Relaxed structures from a DFT study of these cases:
- bis(diethylamino)silane adsorbed on a full inhibitor layer of (dimethylamino)trimethylsilane (bound by SiMe3(NMe2) → SiC5H14N* + ½ H2; 2.0 per nm²) on bare W(110)
- the reaction SiH2(NEt2)2 → SiH2(NEt2)* + NEt2* (SiH2(NEt2)2 = bis(diethylamino)silane) at a full inhibitor layer of (dimethylamino)trimethylsilane (bound by SiMe3(NMe2) → SiC5H14N* + ½ H2; 2.0 per nm²) on bare W(110)
- the reaction SiH2(NEt2)2 → SiH(NEt2)2* + H* (SiH2(NEt2)2 = bis(diethylamino)silane) at a full inhibitor layer of (dimethylamino)trimethylsilane (bound by SiMe3(NMe2) → SiC5H14N* + ½ H2; 2.0 per nm²) on bare W(110)
- the reaction [C5H14NSi]* + SiH2(NEt2)2 → NEt2* + [C5H14NSi]SiH2(NEt2)* (SiH2(NEt2)2 = bis(diethylamino)silane) at a full inhibitor layer of (dimethylamino)trimethylsilane (bound by SiMe3(NMe2) → SiC5H14N* + ½ H2; 2.0 per nm²) on bare W(110)
- bis(diethylamino)silane adsorbed on a full inhibitor layer of (dimethylamino)trimethylsilane (bound by SiMe3(NMe2) → SiC5H14N* + ½ H2; 2.0 per nm²), less one molecule per cell, on bare W(110)
- the reaction SiH2(NEt2)2 → SiH(NEt2)2* + H* (SiH2(NEt2)2 = bis(diethylamino)silane) at a full inhibitor layer of (dimethylamino)trimethylsilane (bound by SiMe3(NMe2) → SiC5H14N* + ½ H2; 2.0 per nm²), less one molecule per cell, on bare W(110)

They can include metastable forms and reference structures, such as a clean host or a free molecule. Learned potentials proposed many of the starting structures, and made any amorphous part.

A slab (C23H64N5Si4W84), relaxed in r2SCAN+rVV10 with the first 42 atoms held:
180
Lattice="12.9382 0 0 -5.9863 11.47 0 0 0 30" pbc="T T F"
W 3.862 0.273 6
W 11.586 0.819 6
W 6.373 1.365 6
W 1.159 1.912 6
W 8.883 2.458 6
W 3.669 3.004 6
W -1.545 3.55 6
W 6.179 4.096 6
W 0.965 4.643 6
W 8.69 5.189 6
W 3.476 5.735 6
W -1.738 6.281 6
W 5.986 6.827 6
W 0.772 7.374 6
W 8.497 7.92 6
W 3.283 8.466 6
W -1.931 9.012 6
W 5.793 9.558 6
W 0.579 10.104 6
W -4.635 10.651 6
W 3.09 11.197 6
W 0 0 8.235
W 7.724 0.546 8.235
W 2.51 1.092 8.235
W 10.235 1.639 8.235
W 5.021 2.185 8.235
W -0.193 2.731 8.235
W 7.531 3.277 8.235
W 2.317 3.823 8.235
W 10.042 4.37 8.235
W 4.828 4.916 8.235
W -0.386 5.462 8.235
W 7.338 6.008 8.235
W 2.124 6.554 8.235
W -3.09 7.101 8.235
W 4.635 7.647 8.235
W -0.579 8.193 8.235
W 7.145 8.739 8.235
W 1.931 9.285 8.235
W -3.283 9.832 8.235
W 4.441 10.378 8.235
W -0.772 10.924 8.235
W 8.877 2.469 10.419
W -4.62 10.653 10.408
W 3.881 0.274 10.498
W 11.585 0.827 10.492
W 6.359 1.344 10.472
W 1.157 1.912 10.484
W 3.671 3.014 10.452
W -1.541 3.551 10.491
W 6.157 4.111 10.463
W 0.95 4.636 10.49
W 8.69 5.189 10.468
W 3.472 5.73 10.474
W -1.743 6.281 10.48
W 5.985 6.83 10.458
W 0.787 7.376 10.487
W 8.499 7.907 10.478
W 3.29 8.481 10.493
W -1.91 9.029 10.477
W 5.813 9.57 10.468
W 0.569 10.085 10.496
W 3.079 11.184 10.479
W 7.542 3.213 12.544
W 7.743 0.475 12.588
W 2.529 1.118 12.59
W 10.191 1.617 12.602
W 2.288 3.838 12.637
W 4.812 4.889 12.622
W 2.156 6.573 12.619
W -3.103 7.086 12.634
W 4.663 7.665 12.591
W 7.138 8.72 12.615
W -5.895 11.459 12.644
W 5.095 2.177 12.709
W 9.996 4.378 12.692
W -0.39 5.391 12.663
W 7.353 6.026 12.694
W -0.587 8.183 12.703
W -3.33 9.857 12.684
W -0.169 2.7 12.778
W 1.971 9.299 12.782
W 4.475 10.39 12.777
W -0.846 10.967 12.858
H -4.98 10.011 13.773
C 11.619 0.733 14.035
H 11.374 1.897 14.21
H 7.726 3.175 14.486
C 8.835 3.488 14.485
H -0.831 7.838 14.509
N 5.079 1.125 14.584
C 0.567 3.922 14.562
H 0.159 5.007 14.614
Si -1.979 9.093 14.564
H 1.69 4.116 14.675
H 2.849 6.821 14.694
H 2.955 1.305 14.763
H 5.144 5.798 14.862
H 7.107 0.813 15.007
H 9.253 2.585 14.952
N 7.253 5.869 15.015
N 2.141 8.809 14.999
H 11.711 0.418 15.071
H 1.087 7 15.128
H 6.55 7.851 15.122
Si 3.818 9.595 15.114
H 3.913 3.559 15.191
H 5.936 4.23 15.164
H -2.069 5.761 15.332
C 2.094 7.381 15.304
H 8.29 7.682 15.348
C 3.873 1.421 15.381
C 5.96 5.287 15.415
C 6.233 1.257 15.506
H 6.488 2.312 15.643
C 7.33 7.229 15.574
Si 8.603 4.86 15.713
H 0.217 9.172 15.705
H 1.296 10.547 15.728
H 9.227 0.521 15.853
H 10.643 3.441 15.934
C 1.231 9.487 15.906
C 3.871 2.812 15.988
H -3.535 10.634 15.981
H 0.653 0.823 16.067
C -2.834 5.871 16.106
H 3.747 0.676 16.165
H -3.039 6.934 16.203
H 4.737 7.426 16.218
H 2.375 7.173 16.342
N -2.28 9.028 16.301
C 3.65 11.086 16.305
Si 0.128 3.603 16.419
H 11.264 1.922 16.544
H 2.945 2.95 16.539
H 5.762 5.413 16.487
C 4.58 8.472 16.458
C 11.327 3.004 16.646
H 4.709 2.972 16.666
H 7.167 7.204 16.658
H 4.659 11.317 16.658
H -0.092 6.033 16.777
H 5.529 8.893 16.792
H 7.595 9.515 16.805
C -3.228 10.006 16.817
C 6.05 0.652 16.897
H -0.771 7.732 16.886
H -0.4 11.138 16.85
H 1.481 9.269 16.953
C 0.826 1.057 17.122
H -2.425 5.526 17.057
H 3.073 10.83 17.197
N 1.07 2.465 17.314
H 7.088 3.597 17.319
C 0.397 5.223 17.311
C -1.381 8.516 17.333
H 3.894 8.521 17.312
H 1.705 0.506 17.446
H 7.027 0.553 17.375
C 7.981 4.222 17.377
H 1.459 5.468 17.382
H 5.434 1.282 17.539
C -4.495 9.446 17.486
H -2.695 10.655 17.53
H -0.687 9.31 17.646
H -0.03 0.682 17.711
H 11.005 3.256 17.66
H 8.77 3.62 17.833
H -4.374 8.405 17.766
H 7.766 5.049 18.063
H -0.013 5.191 18.324
H -4.749 10.003 18.389
H -2.714 7.175 18.457
C 1.649 2.729 18.613
C -2.01 7.99 18.62
H 2.569 2.14 18.741
H 1.914 3.778 18.727
H -2.52 8.78 19.173
H -1.204 7.617 19.256
H 0.971 2.457 19.438

A slab (C18H50N4Si3W84), relaxed in r2SCAN+rVV10 with the first 42 atoms held:
159
Lattice="12.9382 0 0 -5.9863 11.47 0 0 0 25" pbc="T T F"
W 3.862 0.273 6
W 11.586 0.819 6
W 6.373 1.365 6
W 1.159 1.912 6
W 8.883 2.458 6
W 3.669 3.004 6
W -1.545 3.55 6
W 6.179 4.096 6
W 0.965 4.643 6
W 8.69 5.189 6
W 3.476 5.735 6
W -1.738 6.281 6
W 5.986 6.827 6
W 0.772 7.374 6
W 8.497 7.92 6
W 3.283 8.466 6
W -1.931 9.012 6
W 5.793 9.558 6
W 0.579 10.104 6
W -4.635 10.651 6
W 3.09 11.197 6
W 0 0 8.235
W 7.724 0.546 8.235
W 2.51 1.092 8.235
W 10.235 1.639 8.235
W 5.021 2.185 8.235
W -0.193 2.731 8.235
W 7.531 3.277 8.235
W 2.317 3.823 8.235
W 10.042 4.37 8.235
W 4.828 4.916 8.235
W -0.386 5.462 8.235
W 7.338 6.008 8.235
W 2.124 6.554 8.235
W -3.09 7.101 8.235
W 4.635 7.647 8.235
W -0.579 8.193 8.235
W 7.145 8.739 8.235
W 1.931 9.285 8.235
W -3.283 9.832 8.235
W 4.441 10.378 8.235
W -0.772 10.924 8.235
W 5.802 9.548 10.441
W 3.871 0.267 10.47
W 11.589 0.825 10.472
W 6.368 1.377 10.469
W 1.178 1.923 10.481
W 8.883 2.46 10.486
W 3.671 2.988 10.47
W -1.552 3.555 10.453
W 6.185 4.114 10.476
W 0.937 4.636 10.463
W 8.687 5.184 10.49
W 3.468 5.723 10.47
W -1.745 6.265 10.482
W 5.977 6.828 10.465
W 0.779 7.388 10.483
W 8.489 7.905 10.474
W 3.279 8.472 10.479
W -1.933 9.013 10.467
W 0.585 10.108 10.495
W -4.624 10.668 10.471
W 3.074 11.185 10.473
W 10.255 1.639 12.602
W 5.072 2.166 12.601
W 4.823 4.92 12.617
W -0.409 5.457 12.624
W 2.112 6.572 12.615
W -3.106 7.084 12.627
W 4.591 7.668 12.598
W -0.596 8.192 12.621
W 7.126 8.758 12.598
W -3.276 9.807 12.618
W 4.434 10.353 12.619
W -0.746 10.915 12.621
W -5.964 11.451 12.6
W 7.766 0.51 12.678
W 2.523 1.065 12.744
W -0.191 2.699 12.712
W 7.56 3.259 12.66
W 2.341 3.838 12.692
W 9.995 4.381 12.734
W 7.302 6.063 12.733
W 1.88 9.243 12.829
C 9.464 0.287 14.311
H -0.186 2.124 14.483
H 2.706 3.934 14.475
H 4.292 10.918 14.493
Si 1.349 2.85 14.748
H 7.874 3.304 14.703
C 8.903 3.807 14.66
H 10.033 1.146 14.763
H 5.008 5.731 15.015
N 2.294 1.304 15.094
N 7.096 6.068 15.103
H -3.26 9.984 15.053
H 4.081 2.392 15.196
H 9.495 3.057 15.197
H -2.984 7.363 15.19
H 7.771 8.072 15.241
N 1.923 9.404 15.238
H 0.661 -0.001 15.283
H 5.978 4.267 15.337
H 6.015 7.87 15.298
H -0.161 9.786 15.446
H 4.238 0.681 15.521
H 6.246 0.862 15.522
H 2.575 7.411 15.454
H 0.299 8.081 15.513
H 3.874 8.604 15.452
C 5.891 5.333 15.552
C 6.967 7.445 15.63
C 3.618 1.555 15.733
Si 8.603 5.282 15.749
H 1.789 5.414 15.662
Si 2.419 11.098 15.703
C 1.59 0.217 15.826
C 2.863 8.405 15.805
C 0.592 9.091 15.819
H -2.028 6.123 15.975
C -3.015 6.589 15.97
C -3.608 10.407 16.008
C 6.996 0.69 16.29
N 0.978 3.616 16.264
H -1.733 3.757 16.326
H 0.173 5.575 16.3
C 1.13 5.049 16.454
H -4.249 9.661 16.482
H 7.425 1.662 16.555
H 5.715 5.478 16.625
H -2.726 10.538 16.637
H 6.993 7.454 16.731
H 1.309 0.578 16.822
H -0.106 1.939 16.827
H -3.164 7.099 16.929
H 2.841 8.422 16.902
H 0.628 9.133 16.918
H 4.497 10.461 16.982
H 6.531 0.272 17.188
C 3.609 1.855 17.227
C 0.065 2.955 17.189
C 3.564 10.988 17.194
C -1.296 3.623 17.319
H 9.808 0.541 17.485
H 4.624 2.12 17.533
H 2.948 2.691 17.452
H 7.483 3.883 17.524
C 8.192 4.713 17.501
H 3.301 0.996 17.826
H -1.239 4.6 17.803
C 1.704 5.425 17.815
H 10.976 2.995 17.915
H 2.709 5.014 17.942
H 1.762 6.511 17.909
H 9.108 4.38 17.995
H 7.78 5.523 18.109
H 3.093 10.515 18.06
H 0.525 2.85 18.183
H 1.083 5.058 18.635

A slab (C18H50N4Si3W84), relaxed in r2SCAN+rVV10 with the first 42 atoms held:
159
Lattice="12.9382 0 0 -5.9863 11.47 0 0 0 25" pbc="T T F"
W 3.862 0.273 6
W 11.586 0.819 6
W 6.373 1.365 6
W 1.159 1.912 6
W 8.883 2.458 6
W 3.669 3.004 6
W -1.545 3.55 6
W 6.179 4.096 6
W 0.965 4.643 6
W 8.69 5.189 6
W 3.476 5.735 6
W -1.738 6.281 6
W 5.986 6.827 6
W 0.772 7.374 6
W 8.497 7.92 6
W 3.283 8.466 6
W -1.931 9.012 6
W 5.793 9.558 6
W 0.579 10.104 6
W -4.635 10.651 6
W 3.09 11.197 6
W 0 0 8.235
W 7.724 0.546 8.235
W 2.51 1.092 8.235
W 10.235 1.639 8.235
W 5.021 2.185 8.235
W -0.193 2.731 8.235
W 7.531 3.277 8.235
W 2.317 3.823 8.235
W 10.042 4.37 8.235
W 4.828 4.916 8.235
W -0.386 5.462 8.235
W 7.338 6.008 8.235
W 2.124 6.554 8.235
W -3.09 7.101 8.235
W 4.635 7.647 8.235
W -0.579 8.193 8.235
W 7.145 8.739 8.235
W 1.931 9.285 8.235
W -3.283 9.832 8.235
W 4.441 10.378 8.235
W -0.772 10.924 8.235
W 3.872 0.27 10.462
W 11.578 0.828 10.485
W 6.369 1.382 10.456
W 1.155 1.896 10.481
W 8.887 2.456 10.49
W 3.661 2.994 10.474
W -1.554 3.56 10.451
W 6.185 4.115 10.473
W 0.957 4.633 10.475
W 8.684 5.185 10.486
W 3.471 5.73 10.463
W -1.744 6.272 10.467
W 5.98 6.83 10.47
W 0.775 7.387 10.479
W 8.488 7.905 10.477
W 3.282 8.47 10.476
W -1.933 9.015 10.464
W 5.807 9.559 10.457
W 0.584 10.112 10.485
W -4.624 10.659 10.471
W 3.076 11.184 10.476
W 10.253 1.626 12.644
W 5.068 2.186 12.606
W 4.8 4.914 12.608
W -0.4 5.464 12.64
W 2.129 6.554 12.612
W -3.094 7.073 12.616
W 4.602 7.665 12.605
W -0.592 8.189 12.616
W 7.131 8.748 12.616
W -3.281 9.801 12.608
W 4.408 10.345 12.634
W -0.736 10.927 12.597
W 7.764 0.503 12.666
W 2.556 1.088 12.698
W -0.19 2.722 12.693
W 7.555 3.257 12.656
W 2.33 3.837 12.654
W 10.011 4.365 12.711
W 7.311 6.054 12.745
W 6.95 11.431 12.706
W 1.877 9.229 12.804
H 0.555 4.123 13.721
C 9.351 0.239 14.359
C 8.962 3.753 14.625
H 4.134 10.853 14.555
H -5.884 11.357 14.602
Si 0.615 1.457 14.719
H 7.916 3.288 14.697
H -3.524 10.425 14.758
H 9.896 1.072 14.867
N 2.377 1.044 15.022
N 7.219 6.066 15.141
H 9.548 2.999 15.169
H 5.121 5.798 15.17
H -2.752 7.262 15.177
N 1.841 9.27 15.164
H 5.778 0.408 15.292
H 4.215 2.034 15.284
H 2.813 3.067 15.31
H 6.215 7.913 15.342
H 7.981 8.043 15.302
H -0.279 9.426 15.302
H 6.046 4.302 15.392
H 2.672 7.344 15.388
H 0.367 7.785 15.444
H 3.857 8.653 15.447
C -3.273 11.167 15.542
C 6.014 5.363 15.646
Si 2.137 11.014 15.619
C 3.19 2.105 15.677
Si 8.728 5.235 15.724
C 7.148 7.446 15.678
C 0.534 8.831 15.721
H -2.189 11.127 15.673
C 2.853 8.358 15.759
H -1.094 3.736 15.903
H 0.644 3.896 15.953
H -1.884 5.976 15.99
C -2.847 6.493 15.956
C 6.556 0.461 16.052
H 6.808 1.522 16.158
H 11.701 0.256 16.348
N -0.022 1.952 16.299
C -0.195 3.402 16.452
H -5.065 10.563 16.597
H 5.92 5.48 16.734
H 7.164 7.444 16.778
H 0.53 8.914 16.818
C -3.995 10.669 16.786
C 11.858 1.171 16.93
H 10.906 1.726 16.878
H -2.998 7.007 16.913
H 2.786 8.359 16.853
H 6.174 0.104 17.015
H -3.602 9.678 17.032
C 3.233 2.124 17.198
H 3.988 10.493 17.264
C 3 10.951 17.29
H 3.748 3.036 17.512
H 7.678 3.781 17.496
C 8.408 4.593 17.468
H 3.792 1.279 17.604
H 2.229 2.126 17.623
H -3.86 11.318 17.647
H 9.097 0.499 17.672
C -0.273 3.918 17.882
H 9.353 4.197 17.857
H -0.296 5.01 17.861
H 2.39 10.402 18.013
H 8.08 5.372 18.162
C 12.136 0.777 18.383
H -1.179 3.587 18.392
H 0.127 0.216 18.455
H 0.589 3.606 18.475
H 11.329 0.148 18.766
H -0.718 1.643 19.035

A slab (C18H50N4Si3W84), relaxed in r2SCAN+rVV10 with the first 42 atoms held:
159
Lattice="12.9382 0 0 -5.9863 11.47 0 0 0 25" pbc="T T F"
W 3.862 0.273 6
W 11.586 0.819 6
W 6.373 1.365 6
W 1.159 1.912 6
W 8.883 2.458 6
W 3.669 3.004 6
W -1.545 3.55 6
W 6.179 4.096 6
W 0.965 4.643 6
W 8.69 5.189 6
W 3.476 5.735 6
W -1.738 6.281 6
W 5.986 6.827 6
W 0.772 7.374 6
W 8.497 7.92 6
W 3.283 8.466 6
W -1.931 9.012 6
W 5.793 9.558 6
W 0.579 10.104 6
W -4.635 10.651 6
W 3.09 11.197 6
W 0 0 8.235
W 7.724 0.546 8.235
W 2.51 1.092 8.235
W 10.235 1.639 8.235
W 5.021 2.185 8.235
W -0.193 2.731 8.235
W 7.531 3.277 8.235
W 2.317 3.823 8.235
W 10.042 4.37 8.235
W 4.828 4.916 8.235
W -0.386 5.462 8.235
W 7.338 6.008 8.235
W 2.124 6.554 8.235
W -3.09 7.101 8.235
W 4.635 7.647 8.235
W -0.579 8.193 8.235
W 7.145 8.739 8.235
W 1.931 9.285 8.235
W -3.283 9.832 8.235
W 4.441 10.378 8.235
W -0.772 10.924 8.235
W -1.552 3.554 10.448
W 5.804 9.549 10.442
W 3.87 0.267 10.471
W 11.589 0.824 10.472
W 6.37 1.377 10.465
W 1.176 1.92 10.48
W 8.881 2.462 10.485
W 3.671 2.987 10.47
W 6.186 4.114 10.475
W 0.94 4.637 10.471
W 8.685 5.186 10.486
W 3.47 5.724 10.471
W -1.745 6.266 10.479
W 5.979 6.83 10.465
W 0.78 7.387 10.483
W 8.491 7.906 10.474
W 3.28 8.473 10.48
W -1.932 9.014 10.466
W 0.586 10.108 10.493
W -4.622 10.668 10.475
W 3.075 11.186 10.473
W 10.254 1.641 12.606
W 5.058 2.17 12.6
W 4.819 4.924 12.627
W -0.409 5.44 12.62
W 2.11 6.571 12.637
W -3.106 7.087 12.626
W 4.602 7.684 12.596
W -0.587 8.184 12.614
W 7.129 8.765 12.602
W -3.277 9.813 12.616
W 4.437 10.359 12.626
W -0.742 10.913 12.616
W -5.971 11.452 12.6
W 7.771 0.515 12.676
W -0.202 2.7 12.709
W 7.55 3.258 12.66
W 2.315 3.822 12.704
W 9.987 4.381 12.725
W 7.302 6.065 12.728
W 2.522 1.08 12.756
W 1.89 9.245 12.825
H 3.128 5.15 13.744
C 9.464 0.295 14.308
H -0.153 2.246 14.531
H 4.294 10.923 14.495
H 7.896 3.321 14.713
C 8.929 3.814 14.658
H 10.032 1.15 14.767
Si 1.406 2.814 14.764
H -3.495 9.81 14.997
N 2.271 1.218 15.106
H 5.047 5.748 15.096
N 7.132 6.079 15.112
H -2.928 7.373 15.107
H 9.523 3.067 15.198
H 7.815 8.077 15.239
N 1.884 9.424 15.232
H 4.003 2.371 15.305
H 6.056 7.886 15.291
H -5.376 11.417 15.272
H 6.015 4.279 15.367
H -0.198 9.847 15.384
H 4.251 0.649 15.472
H 6.263 0.921 15.533
H 2.456 7.414 15.485
H 0.235 8.133 15.512
H 3.804 8.557 15.486
C 5.942 5.342 15.598
C 7.006 7.458 15.629
Si 8.653 5.304 15.733
Si 2.413 11.108 15.697
C 1.548 0.137 15.814
C 3.588 1.467 15.766
H 2.171 5.278 15.752
C 2.781 8.399 15.826
C 0.534 9.149 15.791
H -1.969 6.146 15.911
C -2.956 6.611 15.901
C -3.674 10.308 15.964
C 7.015 0.728 16.295
N 1.138 3.586 16.3
H -1.584 3.812 16.329
H 0.556 5.63 16.321
H -2.704 10.436 16.445
C 1.438 4.993 16.51
H 7.468 1.688 16.566
H -4.263 9.616 16.57
H 5.809 5.476 16.679
H 7.029 7.476 16.73
H 1.276 0.482 16.818
H -3.095 7.149 16.847
H -0.017 1.975 16.914
H 2.742 8.433 16.922
H 0.545 9.222 16.89
H 4.475 10.411 16.971
H 6.544 0.316 17.193
C 0.189 2.997 17.238
C 3.563 10.973 17.182
C 3.58 1.63 17.282
C -1.143 3.728 17.326
H 9.844 0.519 17.463
H 7.582 3.926 17.55
C 8.288 4.759 17.501
H 4.575 1.954 17.597
H 2.861 2.387 17.589
H -1.04 4.733 17.741
H 3.358 0.699 17.807
C 1.994 5.294 17.897
H 11.108 3.172 17.968
H 9.216 4.435 17.978
H 2.24 6.354 17.981
H 2.901 4.715 18.086
H 7.886 5.575 18.109
H 3.08 10.524 18.055
H 0.633 2.913 18.241
H 1.275 5.062 18.686
